Relaxed structures from a DFT study of a C dangling bond (backed by three Si) near the interface of Al2O3 on 4H-SiC(0001)

They can include metastable forms and reference structures, such as a clean host or a free molecule. Learned potentials proposed many of the starting structures, and made any amorphous part.

A periodic cell (Al100C150H7O162Si150, charge +1), relaxed in HSE06:
569
Lattice="10.6706 11.0892 0 -11.5242 11.0892 0 0.2194 0.2714 24.2736" pbc="T T T"
C -3.362 11.877 0.126
C 7.733 11.879 0.126
C -0.786 3.073 0.223
C -3.798 3.739 0.216
C -4.626 6.647 0.229
C 0.421 8.201 0.207
C -5.526 9.616 0.185
C 5.57 9.617 0.185
C -1.217 14.161 0.227
C -4.235 14.809 0.216
C -7.26 15.515 0.179
C 3.842 15.52 0.182
C -5.066 17.74 0.218
C -0.005 19.282 0.204
C 0.04 0.079 0.29
C -7.684 7.507 0.279
C 3.412 7.512 0.277
C -2.434 8.903 0.255
C -8.525 10.466 0.269
C 2.573 10.473 0.272
C -0.387 11.172 0.288
C -6.368 12.59 0.319
C 4.734 12.598 0.321
C -2.87 19.997 0.255
C 2.2 2.325 0.369
C 1.276 5.228 0.366
C -1.651 5.97 0.43
C 1.776 13.419 0.372
C 0.847 16.317 0.375
C -2.114 17.045 0.735
Si -2.504 2.515 0.795
Si -6.369 6.183 0.773
Si 4.708 6.181 0.766
Si -4.216 8.391 0.797
Si 6.872 8.397 0.798
Si -5.054 11.341 0.809
Si 6.044 11.347 0.81
Si -2.934 13.591 0.803
Si -5.948 14.339 0.848
Si 0.444 1.832 0.883
Si -3.379 5.44 0.908
Si 1.685 7.007 0.867
Si -7.19 9.2 0.907
Si 3.904 9.203 0.907
Si -10.236 9.896 0.887
Si 0.861 9.89 0.885
Si -2.11 10.669 0.86
Si 8.982 10.682 0.86
Si 0.028 12.913 0.889
Si 5.17 14.35 0.85
Si -3.881 16.502 0.879
Si 1.266 18.095 0.877
Si 2.616 4.044 1.002
Si -1.197 7.691 0.991
Si -8.052 12.148 0.987
Si 3.052 12.152 0.988
Si 2.205 15.132 1.008
Si -1.616 18.834 0.993
Si -0.405 4.732 1.055
Si -0.794 15.767 1.091
C -2.506 2.514 2.726
C -6.37 6.218 2.709
C 4.727 6.219 2.701
C -4.2 8.431 2.716
C 6.898 8.43 2.714
C -5.064 11.378 2.727
C 6.033 11.378 2.727
C -2.931 13.603 2.728
C -5.93 14.349 2.749
C 0.483 1.796 2.777
C 2.608 4.017 2.847
C -3.374 5.464 2.792
C 1.741 6.96 2.773
C -1.225 7.699 2.845
C -7.216 9.198 2.779
C 3.881 9.199 2.779
C -10.188 9.918 2.776
C 0.906 9.917 2.776
C -2.083 10.66 2.757
C 9.014 10.661 2.756
C -8.06 12.14 2.829
C 3.038 12.14 2.831
C 0.059 12.883 2.781
C 5.169 14.351 2.754
C -3.767 16.561 2.794
C 1.315 18.049 2.778
C -0.388 4.734 2.885
C 2.188 15.106 2.853
C -0.804 15.817 2.922
C -1.649 18.781 2.86
Si -1.236 1.3 3.396
Si -2.109 4.228 3.434
Si -5.086 4.989 3.392
Si 3.034 5.751 3.416
Si -2.945 7.196 3.409
Si -5.918 7.941 3.361
Si 5.174 7.944 3.36
Si -8.914 8.686 3.416
Si 2.178 8.683 3.412
Si -0.805 9.432 3.42
Si -3.789 10.153 3.38
Si 7.307 10.159 3.38
Si -6.761 10.903 3.416
Si 4.336 10.903 3.417
Si -9.775 11.644 3.421
Si 1.325 11.634 3.422
Si -1.66 12.379 3.399
Si -4.64 13.105 3.369
Si 6.459 13.111 3.368
Si -7.624 13.87 3.437
Si 3.484 13.868 3.44
Si -2.526 15.301 3.447
Si -5.532 16.074 3.379
Si 2.618 16.841 3.422
Si -3.375 18.3 3.418
Si -1.226 20.542 3.421
Si 0.9 3.504 3.462
Si 0.052 6.471 3.462
Si 0.498 14.576 3.477
Si -0.36 17.561 3.477
C -1.232 1.296 5.293
C 0.908 3.503 5.334
C -2.095 4.239 5.318
C 3.042 5.737 5.305
C 0.054 6.466 5.335
C -2.944 7.205 5.299
C -5.924 7.943 5.269
C 5.173 7.945 5.266
C -8.912 8.681 5.305
C 2.184 8.681 5.303
C -0.802 9.433 5.305
C -3.791 10.156 5.278
C 7.305 10.157 5.277
C -6.775 10.901 5.3
C 4.323 10.902 5.3
C -9.769 11.639 5.306
C 1.329 11.638 5.308
C -1.658 12.385 5.295
C -4.645 13.112 5.273
C 6.452 13.114 5.274
C -7.625 13.863 5.316
C 3.472 13.861 5.319
C 0.484 14.591 5.344
C -2.52 15.328 5.324
C -5.5 16.083 5.274
C 5.589 16.081 5.288
C 2.614 16.826 5.311
C -0.372 17.556 5.344
C -3.369 18.295 5.301
C -1.229 20.521 5.304
Si 0.476 1.779 5.938
Si 2.616 4.008 5.938
Si -0.382 4.737 5.946
Si -3.373 5.482 5.925
Si -6.348 6.226 5.927
Si 4.746 6.23 5.92
Si 1.76 6.96 5.946
Si -1.235 7.705 5.928
Si -4.222 8.436 5.918
Si 6.871 8.441 5.92
Si -7.2 9.174 5.923
Si 3.893 9.176 5.922
Si 0.905 9.911 5.933
Si -2.089 10.657 5.92
Si 9.006 10.662 5.919
Si -5.068 11.386 5.914
Si 6.028 11.391 5.915
Si -8.058 12.132 5.926
Si 3.039 12.132 5.928
Si 0.05 12.862 5.943
Si -2.948 13.601 5.932
Si 8.149 13.607 5.928
Si -5.913 14.351 5.916
Si 5.184 14.355 5.922
Si 2.196 15.097 5.945
Si -3.797 16.571 5.928
Si -1.66 18.796 5.934
Si 0.483 21.003 5.934
Si -0.805 15.824 5.953
Si 1.339 18.05 5.952
C 0.482 1.777 7.818
C 2.617 4.004 7.82
C -0.379 4.736 7.825
C -3.362 5.488 7.804
C 4.751 6.225 7.807
C 1.76 6.95 7.826
C -1.233 7.708 7.803
C -4.226 8.438 7.804
C 6.871 8.438 7.803
C -7.208 9.177 7.815
C 3.89 9.176 7.814
C 0.91 9.905 7.814
C -2.09 10.661 7.802
C 9.007 10.661 7.801
C -5.077 11.387 7.797
C 6.02 11.386 7.797
C -8.059 12.135 7.806
C 3.039 12.134 7.808
C 0.055 12.865 7.822
C -2.951 13.608 7.815
C 8.146 13.608 7.814
C -5.91 14.362 7.8
C 5.187 14.36 7.806
C 2.191 15.093 7.825
C -0.806 15.825 7.829
C -3.788 16.578 7.803
C 4.322 17.315 7.813
C 1.334 18.04 7.83
C -1.659 18.798 7.805
C 0.483 20.995 7.813
Si -0.814 3.003 8.435
Si -1.658 5.989 8.443
Si -2.52 8.933 8.437
Si 8.576 8.935 8.438
Si -0.374 11.131 8.435
Si -3.384 11.879 8.44
Si 7.713 11.881 8.439
Si -6.346 12.631 8.421
Si 4.751 12.631 8.424
Si -9.331 13.367 8.446
Si 1.768 13.366 8.45
Si -1.24 14.091 8.439
Si -7.196 15.587 8.436
Si 3.904 15.587 8.441
Si -2.084 17.078 8.446
Si -0.8 22.223 8.434
Si 1.33 5.225 8.46
Si -4.637 6.712 8.454
Si 3.465 7.452 8.452
Si 0.474 8.179 8.45
Si -5.5 9.664 8.457
Si 5.596 9.665 8.457
Si -8.485 10.416 8.452
Si 2.611 10.415 8.452
Si -4.21 14.869 8.456
Si 6.888 14.869 8.456
Si 0.905 16.315 8.465
Si -5.065 17.802 8.453
Si 3.04 18.542 8.456
Si 0.048 19.269 8.453
C -0.827 2.989 10.312
C -1.641 6.006 10.312
C -4.632 6.708 10.335
C 3.456 7.447 10.346
C 0.483 8.166 10.342
C -2.526 8.942 10.312
C 8.571 8.942 10.312
C -0.369 11.119 10.315
C -3.407 11.875 10.333
C 7.691 11.874 10.332
C -6.346 12.646 10.291
C 4.751 12.645 10.293
C -1.254 14.078 10.315
C -7.193 15.581 10.328
C 3.904 15.581 10.333
C -2.068 17.095 10.314
C -5.059 17.797 10.333
C 3.029 18.537 10.35
C 0.056 19.256 10.343
C -0.796 22.209 10.314
C 1.328 5.208 10.363
C -5.513 9.658 10.36
C 5.585 9.658 10.36
C -8.488 10.43 10.354
C 2.61 10.429 10.354
C -9.325 13.374 10.354
C 1.772 13.373 10.357
C -4.199 14.893 10.367
C 6.898 14.892 10.369
C 0.901 16.297 10.367
Si 0.474 1.765 10.896
Si 2.628 4.008 10.943
Si -0.411 4.728 10.938
Si 4.764 6.224 10.938
Si 0.907 9.884 10.95
Si -2.1 10.659 10.903
Si 8.998 10.66 10.903
Si 0.048 12.853 10.898
Si -2.969 13.596 10.898
Si 8.128 13.595 10.896
Si -5.899 14.36 10.915
Si 5.199 14.359 10.917
Si 2.202 15.096 10.947
Si -0.839 15.818 10.942
Si 4.338 17.313 10.941
Si -3.311 5.549 11.032
Si 1.753 6.923 10.963
Si -1.241 7.728 10.957
Si -4.223 8.425 10.992
Si 6.873 8.426 10.992
Si -7.221 9.17 10.954
Si 3.876 9.169 10.953
Si -5.122 11.386 10.975
Si 5.975 11.386 10.976
Si -8.033 12.161 10.956
Si 3.064 12.159 10.958
Si -3.739 16.64 11.033
Si 1.326 18.014 10.966
Si -1.668 18.818 10.958
Si 0.48 20.974 10.95
H 0.5 1.718 12.371
H 4.736 6.196 12.428
H 0.071 12.807 12.373
H 4.308 17.287 12.431
O -0.528 4.661 12.52
O -2.021 10.74 12.536
O 9.076 10.739 12.536
O -0.958 15.752 12.523
O 2.79 4.024 12.622
O 1.837 6.878 12.625
O -1.351 7.906 12.608
O -4.187 8.293 12.589
O 6.91 8.293 12.589
O -7.345 9.263 12.604
O 3.753 9.261 12.604
O 0.889 9.685 12.592
O -5.352 11.435 12.603
O 5.747 11.434 12.604
O -7.886 12.256 12.632
O 3.211 12.253 12.634
O -3.087 13.535 12.559
O 8.011 13.532 12.558
O -5.903 14.289 12.585
O 5.193 14.286 12.588
O 2.361 15.112 12.626
O 1.409 17.968 12.627
O -1.779 18.995 12.609
O 0.461 20.774 12.593
O -3.102 5.723 12.658
O -3.533 16.814 12.658
Al -2.987 7.432 13.548
Al -6.855 10.834 13.468
Al 4.244 10.832 13.47
Al -7.486 14.01 13.546
Al 3.609 14.008 13.55
Al -3.416 18.522 13.55
Al -1.73 4.092 13.663
Al 2.012 8.49 13.667
Al -0.936 9.439 13.683
Al -1.961 12.132 13.748
Al 9.136 12.132 13.747
Al -2.157 15.181 13.669
Al 1.583 19.58 13.669
Al -1.364 20.528 13.684
Al -4.613 13.459 13.751
Al 6.483 13.456 13.75
Al 2.554 5.421 13.928
Al 2.128 16.511 13.931
O -0.767 2.611 14.134
O -1.193 13.7 14.136
O -0.626 11.116 14.41
O 10.47 11.116 14.41
O -3.351 3.775 14.582
O -2.401 8.909 14.61
O -8.381 10.138 14.595
O 2.718 10.138 14.595
O -3.567 12.121 14.598
O 7.53 12.119 14.6
O -6.376 13.059 14.633
O 4.72 13.055 14.635
O -3.778 14.867 14.585
O -2.827 19.996 14.614
O 3.937 4.4 14.723
O 2.873 7.084 14.722
O 3.509 15.488 14.727
O 2.446 18.174 14.723
O 0.477 8.782 14.77
O 0.049 19.872 14.772
Al -10.016 11.035 14.874
Al 1.084 11.035 14.871
O -9.507 12.747 14.893
O 1.591 12.748 14.892
O 1.27 4.542 14.955
O 0.842 15.633 14.956
Al 0.706 2.791 15.06
O -1.324 5.213 15.055
O -5.96 10.49 15.14
O 5.14 10.485 15.14
Al 0.28 13.882 15.062
O -1.752 16.299 15.064
O -3.459 6.822 15.236
O -3.887 17.911 15.24
Al -3.133 5.14 15.716
Al -3.562 16.23 15.725
Al -4.415 11.19 15.777
Al 6.682 11.187 15.778
Al 0.148 5.483 15.975
Al -0.278 16.574 15.978
Al -7.285 9.624 16.064
Al 3.814 9.622 16.064
Al -2.946 8.386 16.214
Al -6.784 12.463 16.233
Al 4.312 12.465 16.238
Al -3.371 19.472 16.219
Al -7.084 15.48 16.411
Al 4.012 15.48 16.415
Al 2.837 7.165 16.479
Al 2.41 18.255 16.48
O -0.143 2.391 16.641
O 0.971 6.891 16.615
Al 0.373 8.62 16.595
O -10.521 10.671 16.626
O 0.578 10.67 16.623
O -0.568 13.484 16.643
O 0.544 17.983 16.618
Al -0.053 19.711 16.597
O -6.574 8.015 16.822
O 4.526 8.013 16.822
O -8.794 8.885 16.849
O 2.305 8.883 16.848
O -5.298 15.468 16.757
O 5.797 15.465 16.758
O -3.734 10.019 16.893
O 7.363 10.016 16.895
O -5.127 12.474 16.892
O 5.97 12.473 16.894
O -7.634 11.127 17.028
O 3.465 11.125 17.029
O -1.393 8.464 17.149
O -7.475 13.861 17.129
O 3.618 13.861 17.132
O -1.818 19.549 17.156
O -2.216 5.066 17.319
O 3.25 5.536 17.261
O -2.645 16.161 17.331
O 2.822 16.627 17.265
Al 0.232 0.944 17.565
O 0.345 4.705 17.634
Al -0.196 12.03 17.557
O -0.082 15.798 17.636
O -3.809 7.453 17.711
Al -4.677 14.04 17.687
Al 6.42 14.04 17.69
O -4.23 18.539 17.723
Al -1.062 3.57 17.751
Al -1.49 14.664 17.754
Al -9.181 10.442 17.858
Al 1.915 10.442 17.857
O -2.998 13.717 18.084
O 8.1 13.716 18.089
Al -5.471 7.788 18.197
Al 5.628 7.786 18.197
Al 1.878 5.167 18.409
Al -2.465 6.476 18.358
O -9.685 12.185 18.386
O 1.408 12.187 18.384
Al 1.449 16.26 18.412
Al -2.881 17.569 18.375
O -1.445 11.237 18.543
O 0.575 9.065 18.628
O 9.658 11.226 18.55
Al -8.249 13.198 18.568
Al 2.844 13.2 18.572
O 0.151 20.158 18.633
Al -3.972 10.319 18.678
Al 7.121 10.317 18.679
O -5.549 9.486 18.89
O 5.545 9.484 18.892
Al -1.204 9.064 18.968
Al -1.629 20.164 18.97
O -0.471 2.621 19.241
O 2.375 3.553 19.2
O -0.907 13.726 19.25
O 1.943 14.645 19.204
O -8.397 9.989 19.348
O 2.694 9.991 19.349
O -1.288 7.24 19.419
Al -2.377 12.557 19.397
Al 8.72 12.552 19.399
O -5.357 14.554 19.36
O 5.734 14.551 19.36
O -1.712 18.341 19.441
O -5.74 6.462 19.513
O 5.363 6.46 19.513
O -6.927 12.279 19.483
O 4.166 12.278 19.484
O -2.904 9.315 19.614
O 8.194 9.319 19.618
O -4.158 11.907 19.556
O 6.94 11.904 19.554
O 1.692 6.429 19.682
Al -6.789 10.47 19.671
Al 4.303 10.469 19.671
O 1.258 17.521 19.688
O -2.971 5.515 19.768
Al 1.774 8.421 19.838
O -3.382 16.603 19.792
Al 1.354 19.511 19.837
Al -4.627 5.118 19.943
Al -5.045 16.208 19.942
Al 1.01 2.837 20.113
Al 0.578 13.929 20.115
Al -5.601 13.139 20.446
Al 5.49 13.14 20.45
O -7.725 8.119 20.617
O 3.367 8.123 20.616
Al -1.677 6.294 20.923
Al 4.419 6.885 21.047
O -0.893 9.699 20.976
Al -2.097 17.402 20.952
O -1.317 20.786 20.988
Al -6.671 6.884 21.055
O -10.013 12.46 21.056
O 1.083 12.463 21.055
O 0.677 4.176 21.197
O -1.912 12.25 21.205
O 9.183 12.245 21.208
O 0.242 15.272 21.202
Al 1.498 5.81 21.423
Al -2.586 9.191 21.411
Al 8.506 9.203 21.411
O -6.591 10.321 21.438
O 4.499 10.324 21.438
Al 1.076 16.904 21.429
O 1.363 9.09 21.526
Al -0.376 11.354 21.498
Al 10.722 11.36 21.5
O 0.944 20.179 21.525
O 3.419 5.47 21.608
O -7.103 13.642 21.613
O 3.989 13.645 21.614
O 2.987 16.56 21.614
O -0.082 6.843 21.732
O -2.824 7.404 21.714
O -3.252 18.508 21.729
O -4.66 5.148 21.783
O -4.316 13.438 21.792
O 6.771 13.432 21.793
O -5.081 16.239 21.785
O -0.508 17.936 21.765
O -5.38 7.873 21.863
O 5.712 7.875 21.854
O -1.857 4.699 22.019
Al -8.069 9.324 22.041
Al 3.019 9.329 22.042
O -3.837 10.361 21.974
O 7.253 10.362 21.976
Al -8.538 12.529 22.13
Al 2.555 12.534 22.132
O -2.285 15.835 22.094
Al -3.27 12.031 22.379
Al 7.82 12.035 22.381
Al -3.446 3.96 22.521
Al -0.019 8.529 22.524
Al -5.352 9.593 22.491
Al 5.736 9.595 22.49
Al -3.877 15.052 22.521
Al -0.448 19.636 22.512
Al -4.217 6.785 22.573
Al -7.592 15.15 22.617
Al 3.515 15.153 22.621
Al -4.653 17.878 22.558
Al -0.264 4.218 22.737
Al -0.683 15.306 22.741
O -8.338 10.96 23.047
O 2.753 10.965 23.048
O -7.579 8.055 23.146
O 3.527 8.067 23.145
O -1.749 9.145 23.134
O -2.178 20.244 23.14
O 2.608 2.81 23.191
O 1.221 5.263 23.227
O -11.138 11.416 23.153
O -0.052 11.448 23.152
O 2.179 13.905 23.194
O 0.789 16.347 23.24
H -6.173 12.859 23.499
H 4.928 12.865 23.502
H -1.38 6.29 23.615
